Relaxed structures from a DFT study of SiH2(NEt2)2 adsorbed on bare Ir(111)

They can include metastable forms and reference structures, such as a clean host or a free molecule. Learned potentials proposed many of the starting structures, and made any amorphous part.

A slab (C8H22Ir100N2Si), relaxed in r2SCAN+rVV10 with the first 50 atoms held:
133
Lattice="13.5546 0 0 -6.7773 11.7386 0 0 0 31" pbc="T T F"
Ir 0 1.565 5
Ir 2.711 1.565 5
Ir 5.422 1.565 5
Ir 8.133 1.565 5
Ir 10.844 1.565 5
Ir -1.355 3.913 5
Ir 1.355 3.913 5
Ir 4.066 3.913 5
Ir 6.777 3.913 5
Ir 9.488 3.913 5
Ir -2.711 6.261 5
Ir 0 6.261 5
Ir 2.711 6.261 5
Ir 5.422 6.261 5
Ir 8.133 6.261 5
Ir -4.066 8.608 5
Ir -1.355 8.608 5
Ir 1.355 8.608 5
Ir 4.066 8.608 5
Ir 6.777 8.608 5
Ir -5.422 10.956 5
Ir -2.711 10.956 5
Ir 0 10.956 5
Ir 2.711 10.956 5
Ir 5.422 10.956 5
Ir 1.355 0.783 7.213
Ir 4.066 0.783 7.213
Ir 6.777 0.783 7.213
Ir 9.488 0.783 7.213
Ir 12.199 0.783 7.213
Ir 0 3.13 7.213
Ir 2.711 3.13 7.213
Ir 5.422 3.13 7.213
Ir 8.133 3.13 7.213
Ir 10.844 3.13 7.213
Ir -1.355 5.478 7.213
Ir 1.355 5.478 7.213
Ir 4.066 5.478 7.213
Ir 6.777 5.478 7.213
Ir 9.488 5.478 7.213
Ir -2.711 7.826 7.213
Ir 0 7.826 7.213
Ir 2.711 7.826 7.213
Ir 5.422 7.826 7.213
Ir 8.133 7.826 7.213
Ir -4.066 10.174 7.213
Ir -1.355 10.174 7.213
Ir 1.355 10.174 7.213
Ir 4.066 10.174 7.213
Ir 6.777 10.174 7.213
Ir 0.005 0.002 9.391
Ir 10.84 0.002 9.385
Ir -1.355 2.35 9.387
Ir 1.36 2.346 9.395
Ir 4.066 2.344 9.389
Ir 6.774 2.344 9.389
Ir 9.483 2.345 9.386
Ir -2.708 4.701 9.387
Ir -0.002 4.703 9.389
Ir 2.711 4.698 9.386
Ir 5.422 4.698 9.387
Ir 8.134 4.696 9.386
Ir -1.353 7.041 9.389
Ir 1.35 7.047 9.392
Ir 4.067 7.044 9.39
Ir 6.779 7.045 9.388
Ir -4.059 7.053 9.393
Ir -5.41 9.394 9.395
Ir -2.698 9.395 9.419
Ir -0.011 9.396 9.416
Ir 2.705 9.389 9.392
Ir 5.425 9.393 9.386
Ir -4.063 11.736 9.392
Ir -1.356 11.728 9.426
Ir 1.336 11.726 9.427
Ir -0.007 1.57 11.564
Ir 2.695 1.597 11.561
Ir 5.429 1.62 11.557
Ir 8.145 1.588 11.565
Ir 10.852 1.571 11.562
Ir -1.359 3.902 11.564
Ir 1.352 3.923 11.558
Ir 4.067 3.924 11.564
Ir 6.781 3.929 11.562
Ir 9.489 3.914 11.564
Ir -2.738 6.234 11.558
Ir 0.01 6.229 11.597
Ir 2.724 6.258 11.563
Ir 5.423 6.264 11.563
Ir 8.13 6.261 11.566
Ir -4.106 8.589 11.569
Ir 1.417 8.61 11.552
Ir 4.079 8.61 11.562
Ir 6.777 8.61 11.566
Ir -5.45 10.956 11.561
Ir 2.734 10.961 11.561
Ir 5.424 10.962 11.563
Ir -1.352 8.57 11.693
Ir -2.748 11.013 11.744
Ir 0.047 10.993 11.698
H -0.648 7.452 12.801
H -3.156 11.57 13.185
Si -1.753 9.876 13.528
H 8.161 1.345 13.88
N -0.232 10.825 13.912
H 0.877 9.05 14.027
H 5.631 0.965 14.056
H -2.428 7.355 14.404
H 1.8 10.497 14.351
H -5.09 10.404 14.537
C 6.362 0.382 14.63
C 0.843 10.01 14.557
C 7.622 1.195 14.829
H -4.061 7.855 14.768
N -2.578 9.362 14.931
C -3.017 7.97 15.089
H 7.355 2.184 15.204
H 8.321 0.735 15.528
H -2.943 11.344 15.467
H 5.913 0.168 15.606
C -4.808 10.305 15.59
C -3.294 10.348 15.751
H -5.233 9.373 15.963
C 0.656 9.765 16.046
H -5.264 11.127 16.145
H -0.324 9.335 16.253
H 1.421 9.06 16.377
H -3.143 6.399 16.545
C -2.848 7.449 16.507
H 0.768 10.675 16.637
H -1.808 7.522 16.831
H -3.021 10.22 16.806
H -3.468 7.992 17.222

A slab (C8H22Ir100N2Si), relaxed in r2SCAN+rVV10 with the first 50 atoms held:
133
Lattice="13.5546 0 0 -6.7773 11.7386 0 0 0 31" pbc="T T F"
Ir 0 1.565 5
Ir 2.711 1.565 5
Ir 5.422 1.565 5
Ir 8.133 1.565 5
Ir 10.844 1.565 5
Ir -1.355 3.913 5
Ir 1.355 3.913 5
Ir 4.066 3.913 5
Ir 6.777 3.913 5
Ir 9.488 3.913 5
Ir -2.711 6.261 5
Ir 0 6.261 5
Ir 2.711 6.261 5
Ir 5.422 6.261 5
Ir 8.133 6.261 5
Ir -4.066 8.608 5
Ir -1.355 8.608 5
Ir 1.355 8.608 5
Ir 4.066 8.608 5
Ir 6.777 8.608 5
Ir -5.422 10.956 5
Ir -2.711 10.956 5
Ir 0 10.956 5
Ir 2.711 10.956 5
Ir 5.422 10.956 5
Ir 1.355 0.783 7.213
Ir 4.066 0.783 7.213
Ir 6.777 0.783 7.213
Ir 9.488 0.783 7.213
Ir 12.199 0.783 7.213
Ir 0 3.13 7.213
Ir 2.711 3.13 7.213
Ir 5.422 3.13 7.213
Ir 8.133 3.13 7.213
Ir 10.844 3.13 7.213
Ir -1.355 5.478 7.213
Ir 1.355 5.478 7.213
Ir 4.066 5.478 7.213
Ir 6.777 5.478 7.213
Ir 9.488 5.478 7.213
Ir -2.711 7.826 7.213
Ir 0 7.826 7.213
Ir 2.711 7.826 7.213
Ir 5.422 7.826 7.213
Ir 8.133 7.826 7.213
Ir -4.066 10.174 7.213
Ir -1.355 10.174 7.213
Ir 1.355 10.174 7.213
Ir 4.066 10.174 7.213
Ir 6.777 10.174 7.213
Ir -0.001 0.001 9.393
Ir 2.71 0 9.39
Ir 5.421 -0.001 9.39
Ir 8.132 -0.001 9.391
Ir 10.843 0 9.393
Ir -1.356 2.349 9.394
Ir 1.355 2.349 9.393
Ir 6.776 2.348 9.391
Ir 4.065 2.352 9.4
Ir 9.489 2.351 9.395
Ir -0.001 4.696 9.392
Ir 2.712 4.695 9.401
Ir 5.419 4.697 9.399
Ir 8.129 4.697 9.397
Ir 10.841 4.697 9.394
Ir -1.356 7.044 9.39
Ir 1.354 7.044 9.389
Ir 4.065 7.044 9.391
Ir 6.781 7.042 9.401
Ir 9.485 7.041 9.399
Ir -5.422 9.39 9.393
Ir -2.712 9.389 9.388
Ir 0 9.391 9.39
Ir 2.709 9.392 9.393
Ir 5.42 9.392 9.392
Ir 0.002 1.564 11.57
Ir 2.704 1.556 11.565
Ir 5.431 1.556 11.563
Ir 8.134 1.56 11.568
Ir 10.847 1.561 11.568
Ir -1.349 3.912 11.57
Ir 1.35 3.909 11.567
Ir 4.071 3.908 11.599
Ir 6.778 3.904 11.563
Ir 9.498 3.904 11.576
Ir -2.696 6.262 11.563
Ir 0.004 6.26 11.568
Ir 2.712 6.27 11.565
Ir 5.416 6.266 11.565
Ir 8.134 6.265 11.596
Ir -4.059 8.619 11.564
Ir -1.353 8.608 11.568
Ir 1.357 8.607 11.567
Ir 4.069 8.608 11.57
Ir 6.775 8.618 11.565
Ir -5.42 10.956 11.569
Ir -2.709 10.953 11.565
Ir 0.004 10.953 11.566
Ir 2.713 10.956 11.569
Ir 5.423 10.955 11.568
H 8.104 6.176 13.488
H 4.197 3.795 13.615
H 9.223 4.042 13.868
H 5.629 1.28 14.268
H 3.875 1.459 14.317
H 2.019 4.6 14.446
H 4.333 5.306 14.519
H 7.614 2.268 14.555
H -3.225 6.24 14.552
H -3.978 7.829 14.567
C 4.116 4.247 14.683
C 8.154 6.233 14.665
C 4.759 1.282 14.935
H 9.287 1.843 14.91
C 8.909 3.948 14.939
H 7.346 6.925 14.903
C 9.513 6.822 14.985
H 2.372 3.012 15.118
C 2.678 4.059 15.129
C 8.475 2.521 15.181
N 7.87 4.94 15.175
H 4.665 0.282 15.363
N 5.119 3.686 15.534
H 9.809 4.184 15.52
C 4.904 2.324 16.03
H 2.54 4.457 16.137
Si 6.421 4.662 16.108
H -3.903 6.877 16.068
H 8.222 2.339 16.228
H 5.894 6.033 16.285
H 5.751 2.071 16.671
H 4.014 2.304 16.671
H 6.831 4.014 17.376

A slab (C8H22Ir100N2Si), relaxed in r2SCAN+rVV10 with the first 50 atoms held:
133
Lattice="13.5546 0 0 -6.7773 11.7386 0 0 0 31" pbc="T T F"
Ir 0 1.565 5
Ir 2.711 1.565 5
Ir 5.422 1.565 5
Ir 8.133 1.565 5
Ir 10.844 1.565 5
Ir -1.355 3.913 5
Ir 1.355 3.913 5
Ir 4.066 3.913 5
Ir 6.777 3.913 5
Ir 9.488 3.913 5
Ir -2.711 6.261 5
Ir 0 6.261 5
Ir 2.711 6.261 5
Ir 5.422 6.261 5
Ir 8.133 6.261 5
Ir -4.066 8.608 5
Ir -1.355 8.608 5
Ir 1.355 8.608 5
Ir 4.066 8.608 5
Ir 6.777 8.608 5
Ir -5.422 10.956 5
Ir -2.711 10.956 5
Ir 0 10.956 5
Ir 2.711 10.956 5
Ir 5.422 10.956 5
Ir 1.355 0.783 7.213
Ir 4.066 0.783 7.213
Ir 6.777 0.783 7.213
Ir 9.488 0.783 7.213
Ir 12.199 0.783 7.213
Ir 0 3.13 7.213
Ir 2.711 3.13 7.213
Ir 5.422 3.13 7.213
Ir 8.133 3.13 7.213
Ir 10.844 3.13 7.213
Ir -1.355 5.478 7.213
Ir 1.355 5.478 7.213
Ir 4.066 5.478 7.213
Ir 6.777 5.478 7.213
Ir 9.488 5.478 7.213
Ir -2.711 7.826 7.213
Ir 0 7.826 7.213
Ir 2.711 7.826 7.213
Ir 5.422 7.826 7.213
Ir 8.133 7.826 7.213
Ir -4.066 10.174 7.213
Ir -1.355 10.174 7.213
Ir 1.355 10.174 7.213
Ir 4.066 10.174 7.213
Ir 6.777 10.174 7.213
Ir 2.713 0.002 9.383
Ir 5.422 0.001 9.382
Ir -1.353 2.349 9.389
Ir 9.49 2.348 9.388
Ir 1.357 2.355 9.389
Ir 4.067 2.358 9.397
Ir 6.778 2.354 9.39
Ir -2.708 4.696 9.39
Ir 0.007 4.698 9.393
Ir 2.717 4.697 9.393
Ir 5.418 4.709 9.407
Ir 8.13 4.699 9.387
Ir -1.348 7.039 9.39
Ir 1.362 7.042 9.391
Ir 4.064 7.036 9.427
Ir 6.766 7.042 9.398
Ir 9.484 7.04 9.396
Ir -2.708 9.392 9.384
Ir 0.008 9.386 9.392
Ir 2.724 9.377 9.418
Ir 5.408 9.375 9.42
Ir 8.127 9.387 9.392
Ir -6.777 11.737 9.384
Ir 1.36 11.736 9.388
Ir 4.068 11.736 9.386
Ir 0.004 1.563 11.565
Ir 2.712 1.557 11.564
Ir 5.428 1.553 11.564
Ir 8.136 1.565 11.56
Ir 10.848 1.572 11.563
Ir -1.372 3.902 11.564
Ir 1.342 3.864 11.59
Ir 4.08 3.863 11.564
Ir 6.801 3.881 11.559
Ir 9.498 3.908 11.563
Ir -2.706 6.259 11.56
Ir -0.036 6.276 11.588
Ir 8.171 6.264 11.563
Ir -4.056 8.617 11.564
Ir -1.358 8.615 11.564
Ir 1.326 8.633 11.556
Ir 6.818 8.635 11.556
Ir -5.413 10.96 11.564
Ir -2.708 10.955 11.56
Ir -0.006 10.959 11.563
Ir 2.71 10.98 11.558
Ir 5.437 10.983 11.561
Ir 2.686 6.264 11.664
Ir 4.072 8.665 11.685
Ir 5.493 6.241 11.774
H 1.35 5.484 12.632
H 6.187 6.155 13.205
Si 4.003 6.633 13.526
H 4.182 3.925 13.724
N 4.051 8.401 13.936
H 3.052 10.993 13.86
H 6.143 8.492 13.981
H 1.973 8.655 13.98
H 5.342 9.994 14.374
C 5.307 8.915 14.552
C 2.831 8.957 14.598
H 6.414 4.363 14.725
C 4.26 4.224 14.795
C 2.824 10.455 14.794
N 3.96 5.649 14.935
H 1.826 10.766 15.108
H 5.8 2.77 15.179
H 1.287 6.439 15.218
H 3.479 3.64 15.293
C 5.64 3.844 15.295
H 3.544 10.789 15.542
H 1.463 4.731 15.599
H 2.704 8.473 15.57
C 1.684 5.739 15.957
C 5.492 8.592 16.024
C 3.183 5.937 16.145
H 5.547 7.515 16.189
H 5.758 4.103 16.351
H 6.434 9.033 16.355
H 3.393 6.952 16.483
H 4.697 9.006 16.648
H 3.555 5.28 16.938
H 1.151 5.892 16.897

A slab (C8H22Ir100N2Si), relaxed in r2SCAN+rVV10 with the first 50 atoms held:
133
Lattice="13.5546 0 0 -6.7773 11.7386 0 0 0 31" pbc="T T F"
Ir 0 1.565 5
Ir 2.711 1.565 5
Ir 5.422 1.565 5
Ir 8.133 1.565 5
Ir 10.844 1.565 5
Ir -1.355 3.913 5
Ir 1.355 3.913 5
Ir 4.066 3.913 5
Ir 6.777 3.913 5
Ir 9.488 3.913 5
Ir -2.711 6.261 5
Ir 0 6.261 5
Ir 2.711 6.261 5
Ir 5.422 6.261 5
Ir 8.133 6.261 5
Ir -4.066 8.608 5
Ir -1.355 8.608 5
Ir 1.355 8.608 5
Ir 4.066 8.608 5
Ir 6.777 8.608 5
Ir -5.422 10.956 5
Ir -2.711 10.956 5
Ir 0 10.956 5
Ir 2.711 10.956 5
Ir 5.422 10.956 5
Ir 1.355 0.783 7.213
Ir 4.066 0.783 7.213
Ir 6.777 0.783 7.213
Ir 9.488 0.783 7.213
Ir 12.199 0.783 7.213
Ir 0 3.13 7.213
Ir 2.711 3.13 7.213
Ir 5.422 3.13 7.213
Ir 8.133 3.13 7.213
Ir 10.844 3.13 7.213
Ir -1.355 5.478 7.213
Ir 1.355 5.478 7.213
Ir 4.066 5.478 7.213
Ir 6.777 5.478 7.213
Ir 9.488 5.478 7.213
Ir -2.711 7.826 7.213
Ir 0 7.826 7.213
Ir 2.711 7.826 7.213
Ir 5.422 7.826 7.213
Ir 8.133 7.826 7.213
Ir -4.066 10.174 7.213
Ir -1.355 10.174 7.213
Ir 1.355 10.174 7.213
Ir 4.066 10.174 7.213
Ir 6.777 10.174 7.213
Ir 0 -0.001 9.393
Ir 2.71 0.004 9.401
Ir 5.42 0.001 9.393
Ir 8.132 0.001 9.393
Ir 10.842 0 9.393
Ir 1.354 2.347 9.391
Ir 4.063 2.348 9.397
Ir 6.777 2.349 9.392
Ir 9.487 2.349 9.393
Ir 12.197 2.349 9.388
Ir -2.712 4.697 9.393
Ir 0 4.698 9.392
Ir 2.708 4.701 9.399
Ir 5.421 4.698 9.39
Ir 8.133 4.697 9.391
Ir -4.068 7.044 9.391
Ir -1.351 7.042 9.402
Ir 1.356 7.049 9.399
Ir 4.062 7.042 9.403
Ir 6.778 7.044 9.391
Ir -5.422 9.392 9.391
Ir -2.712 9.391 9.392
Ir -0.002 9.391 9.392
Ir 2.712 9.391 9.392
Ir 5.422 9.391 9.39
Ir -0.009 1.561 11.563
Ir 2.712 1.569 11.59
Ir 5.431 1.561 11.565
Ir 8.135 1.565 11.568
Ir 10.845 1.564 11.567
Ir -1.359 3.902 11.566
Ir 1.353 3.905 11.557
Ir 4.077 3.91 11.564
Ir 6.782 3.912 11.567
Ir 9.489 3.911 11.569
Ir -2.715 6.259 11.567
Ir -0.012 6.251 11.58
Ir 2.723 6.254 11.6
Ir 5.436 6.26 11.565
Ir 8.135 6.26 11.568
Ir -4.064 8.607 11.569
Ir -1.355 8.614 11.571
Ir 1.357 8.623 11.562
Ir 4.071 8.618 11.568
Ir 6.78 8.608 11.569
Ir -2.706 10.948 11.569
Ir -5.424 10.951 11.568
Ir 0.002 10.954 11.569
Ir 2.712 10.956 11.569
Ir 5.423 10.954 11.568
H 2.725 6.124 13.48
H 0.215 6.01 13.632
H 2.696 1.817 13.668
H 4.943 1.466 14.37
H 5.26 3.197 14.395
H 1.149 2.107 14.454
H -5.122 11.48 14.506
C 2.631 6.371 14.637
H 2.366 7.43 14.618
C 2.176 1.809 14.69
H 4.727 6.765 14.66
C 0.256 5.986 14.77
H -1.214 7.531 14.918
H 0.423 8.159 14.881
C 5.165 2.312 15.029
H 4.326 5.107 15.094
H -0.459 5.212 15.052
C 2.211 0.379 15.198
N 1.587 5.572 15.158
C 4.011 6.147 15.204
C -0.196 7.347 15.268
H -3.55 11.725 15.256
H 6.133 2.119 15.494
N 2.764 2.798 15.552
C 4.094 2.498 16.092
Si 1.835 4.129 16.128
H 1.748 0.311 16.186
H 4.043 6.42 16.261
H 0.444 3.682 16.362
H -0.185 7.382 16.36
H 4.04 1.601 16.72
H 4.373 3.32 16.755
H 2.531 4.547 17.367

A slab (C8H22Ir100N2Si), relaxed in r2SCAN+rVV10 with the first 50 atoms held:
133
Lattice="13.5546 0 0 -6.7773 11.7386 0 0 0 31" pbc="T T F"
Ir 0 1.565 5
Ir 2.711 1.565 5
Ir 5.422 1.565 5
Ir 8.133 1.565 5
Ir 10.844 1.565 5
Ir -1.355 3.913 5
Ir 1.355 3.913 5
Ir 4.066 3.913 5
Ir 6.777 3.913 5
Ir 9.488 3.913 5
Ir -2.711 6.261 5
Ir 0 6.261 5
Ir 2.711 6.261 5
Ir 5.422 6.261 5
Ir 8.133 6.261 5
Ir -4.066 8.608 5
Ir -1.355 8.608 5
Ir 1.355 8.608 5
Ir 4.066 8.608 5
Ir 6.777 8.608 5
Ir -5.422 10.956 5
Ir -2.711 10.956 5
Ir 0 10.956 5
Ir 2.711 10.956 5
Ir 5.422 10.956 5
Ir 1.355 0.783 7.213
Ir 4.066 0.783 7.213
Ir 6.777 0.783 7.213
Ir 9.488 0.783 7.213
Ir 12.199 0.783 7.213
Ir 0 3.13 7.213
Ir 2.711 3.13 7.213
Ir 5.422 3.13 7.213
Ir 8.133 3.13 7.213
Ir 10.844 3.13 7.213
Ir -1.355 5.478 7.213
Ir 1.355 5.478 7.213
Ir 4.066 5.478 7.213
Ir 6.777 5.478 7.213
Ir 9.488 5.478 7.213
Ir -2.711 7.826 7.213
Ir 0 7.826 7.213
Ir 2.711 7.826 7.213
Ir 5.422 7.826 7.213
Ir 8.133 7.826 7.213
Ir -4.066 10.174 7.213
Ir -1.355 10.174 7.213
Ir 1.355 10.174 7.213
Ir 4.066 10.174 7.213
Ir 6.777 10.174 7.213
Ir -0.002 0.003 9.387
Ir 2.714 0 9.39
Ir 5.428 0.002 9.393
Ir 8.139 0.002 9.394
Ir 10.84 0.013 9.407
Ir 1.351 2.344 9.396
Ir 4.074 2.344 9.39
Ir 6.783 2.347 9.391
Ir 9.486 2.34 9.427
Ir 12.187 2.346 9.398
Ir -0.006 4.691 9.392
Ir 2.713 4.696 9.384
Ir 5.429 4.691 9.392
Ir 8.145 4.681 9.418
Ir 10.83 4.679 9.421
Ir -4.064 7.04 9.385
Ir -1.355 7.042 9.384
Ir 1.358 7.045 9.382
Ir 4.067 7.044 9.382
Ir 6.782 7.041 9.388
Ir -5.42 9.391 9.388
Ir -2.708 9.392 9.389
Ir 0.001 9.399 9.389
Ir 2.711 9.401 9.396
Ir 5.422 9.397 9.39
Ir 0.038 1.569 11.564
Ir 2.716 1.563 11.56
Ir 5.386 1.581 11.588
Ir -1.315 3.94 11.556
Ir 1.366 3.922 11.564
Ir 4.064 3.919 11.564
Ir 6.747 3.938 11.556
Ir -2.696 6.287 11.561
Ir 0.009 6.264 11.564
Ir 2.714 6.26 11.56
Ir 5.416 6.264 11.562
Ir 8.131 6.284 11.557
Ir -4.062 8.615 11.562
Ir -1.351 8.606 11.565
Ir 1.356 8.6 11.564
Ir 4.073 8.596 11.564
Ir 6.78 8.608 11.56
Ir -2.727 10.945 11.564
Ir -0.014 10.907 11.59
Ir 2.724 10.906 11.564
Ir 5.445 10.924 11.559
Ir -5.412 10.951 11.563
Ir 8.107 1.569 11.664
Ir 9.494 3.969 11.686
Ir 10.915 1.545 11.775
H 6.771 0.788 12.632
H 11.61 1.459 13.205
Si 9.424 1.936 13.526
H 2.831 10.966 13.725
N 9.471 3.703 13.936
H 8.472 6.296 13.86
H -1.992 3.794 13.985
H 7.393 3.957 13.979
H -2.793 5.296 14.378
C 10.726 4.217 14.555
C 8.25 4.259 14.597
H 5.059 11.409 14.731
C 8.242 5.757 14.793
C 2.906 11.266 14.796
N 9.379 0.952 14.935
H 7.244 6.068 15.106
H 6.704 1.739 15.213
H 4.448 9.815 15.187
H 2.125 10.68 15.293
C 4.285 10.889 15.301
H 8.961 6.091 15.543
H 6.881 0.03 15.59
H 8.122 3.775 15.569
C 7.1 1.037 15.951
C 10.907 3.893 16.027
C 8.598 1.238 16.143
H 10.962 2.816 16.192
H -1.705 4.333 16.361
H 4.4 11.151 16.356
H 8.806 2.253 16.482
H 10.112 4.308 16.65
H 8.97 0.582 16.938
H 6.564 1.187 16.891

The free adsorbate (C8H22N2Si), relaxed in r2SCAN+rVV10:
33
C8H22N2Si
Si 0.065 0.416 1.201
H 0.547 -0.452 2.306
H -0.417 1.708 1.77
C 2.816 2.875 0.12
C 1.464 2.306 -0.292
N 1.282 0.913 0.098
C 1.927 -0.043 -0.798
C 2.316 -1.342 -0.114
H 2.913 2.868 1.207
H 3.639 2.289 -0.294
H 2.929 3.903 -0.232
H 0.672 2.905 0.163
H 1.338 2.4 -1.381
H 1.276 -0.263 -1.66
H 2.83 0.422 -1.205
H 1.441 -1.869 0.273
H 2.993 -1.151 0.721
H 2.814 -2.006 -0.823
C -1.815 -2.905 0.069
C -1.739 -1.716 1.021
N -1.138 -0.533 0.425
C -1.795 0.007 -0.76
C -3.225 0.48 -0.523
H -0.831 -3.134 -0.344
H -2.496 -2.717 -0.763
H -2.182 -3.786 0.598
H -2.745 -1.502 1.408
H -1.133 -1.988 1.888
H -1.189 0.847 -1.116
H -1.783 -0.734 -1.569
H -3.879 -0.347 -0.24
H -3.257 1.223 0.276
H -3.634 0.928 -1.43

A slab (C8H22Ir100N2Si), relaxed in rev-vdW-DF2 with the first 50 atoms held:
133
Lattice="13.6427 0 0 -6.8213 11.8149 0 0 0 31.2015" pbc="T T F"
Ir 0 1.575 5.032
Ir 2.729 1.575 5.032
Ir 5.457 1.575 5.032
Ir 8.186 1.575 5.032
Ir 10.914 1.575 5.032
Ir -1.364 3.938 5.032
Ir 1.364 3.938 5.032
Ir 4.092 3.938 5.032
Ir 6.821 3.938 5.032
Ir 9.55 3.938 5.032
Ir -2.729 6.302 5.032
Ir 0 6.302 5.032
Ir 2.729 6.302 5.032
Ir 5.457 6.302 5.032
Ir 8.186 6.302 5.032
Ir -4.092 8.664 5.032
Ir -1.364 8.664 5.032
Ir 1.364 8.664 5.032
Ir 4.092 8.664 5.032
Ir 6.821 8.664 5.032
Ir -5.457 11.027 5.032
Ir -2.729 11.027 5.032
Ir 0 11.027 5.032
Ir 2.729 11.027 5.032
Ir 5.457 11.027 5.032
Ir 1.364 0.788 7.26
Ir 4.092 0.788 7.26
Ir 6.821 0.788 7.26
Ir 9.55 0.788 7.26
Ir 12.278 0.788 7.26
Ir 0 3.15 7.26
Ir 2.729 3.15 7.26
Ir 5.457 3.15 7.26
Ir 8.186 3.15 7.26
Ir 10.914 3.15 7.26
Ir -1.364 5.514 7.26
Ir 1.364 5.514 7.26
Ir 4.092 5.514 7.26
Ir 6.821 5.514 7.26
Ir 9.55 5.514 7.26
Ir -2.729 7.877 7.26
Ir 0 7.877 7.26
Ir 2.729 7.877 7.26
Ir 5.457 7.877 7.26
Ir 8.186 7.877 7.26
Ir -4.092 10.24 7.26
Ir -1.364 10.24 7.26
Ir 1.364 10.24 7.26
Ir 4.092 10.24 7.26
Ir 6.821 10.24 7.26
Ir 1.362 7.09 9.45
Ir -2.73 9.451 9.449
Ir -0.001 0.001 9.454
Ir 2.727 0 9.451
Ir 5.456 0 9.45
Ir 8.185 -0.001 9.451
Ir 10.913 0 9.453
Ir -1.365 2.364 9.454
Ir 1.363 2.364 9.453
Ir 4.091 2.367 9.46
Ir 6.82 2.363 9.451
Ir 9.55 2.366 9.455
Ir -0.002 4.726 9.452
Ir 2.729 4.726 9.459
Ir 5.454 4.727 9.458
Ir 8.182 4.728 9.457
Ir 10.911 4.727 9.454
Ir -1.365 7.09 9.45
Ir 4.092 7.09 9.451
Ir 6.825 7.088 9.461
Ir 9.547 7.087 9.459
Ir -5.458 9.452 9.453
Ir 0 9.453 9.451
Ir 2.727 9.453 9.453
Ir 5.456 9.453 9.452
Ir 0.001 1.575 11.645
Ir 2.723 1.568 11.641
Ir 5.464 1.568 11.639
Ir 8.185 1.571 11.642
Ir 10.916 1.572 11.643
Ir -1.359 3.938 11.645
Ir 1.358 3.936 11.642
Ir 6.819 3.93 11.637
Ir -2.715 6.302 11.638
Ir 0.003 6.301 11.643
Ir 2.728 6.31 11.639
Ir 5.45 6.307 11.64
Ir -4.087 8.675 11.64
Ir -1.363 8.664 11.643
Ir 1.365 8.663 11.642
Ir 4.094 8.665 11.645
Ir 6.819 8.674 11.641
Ir -5.456 11.028 11.644
Ir -2.727 11.025 11.641
Ir 0.002 11.025 11.642
Ir 2.73 11.027 11.644
Ir 5.457 11.027 11.643
Ir 4.096 3.935 11.67
Ir 9.558 3.93 11.651
Ir 8.186 6.305 11.671
H 8.167 6.196 13.611
H 4.209 3.887 13.764
H 9.243 4.023 13.99
H 5.543 1.323 14.459
H 3.786 1.571 14.494
H 2.061 4.824 14.56
H 4.426 5.416 14.634
H 7.595 2.27 14.678
H -3.237 6.221 14.692
H -3.972 7.833 14.704
C 4.148 4.366 14.822
C 8.217 6.249 14.794
H 9.27 1.815 15.05
H 7.416 6.96 15.04
C 4.665 1.369 15.125
C 8.926 3.936 15.069
C 9.589 6.819 15.123
C 8.461 2.513 15.313
H 2.33 3.24 15.309
C 2.696 4.276 15.273
N 7.909 4.957 15.31
H 4.528 0.373 15.574
N 5.119 3.772 15.7
H 9.84 4.152 15.653
C 4.843 2.423 16.212
H -3.919 6.873 16.215
H 2.577 4.729 16.27
Si 6.458 4.715 16.272
H 8.196 2.336 16.366
H 5.971 6.109 16.456
H 5.679 2.141 16.87
H 3.941 2.446 16.851
H 6.869 4.046 17.538
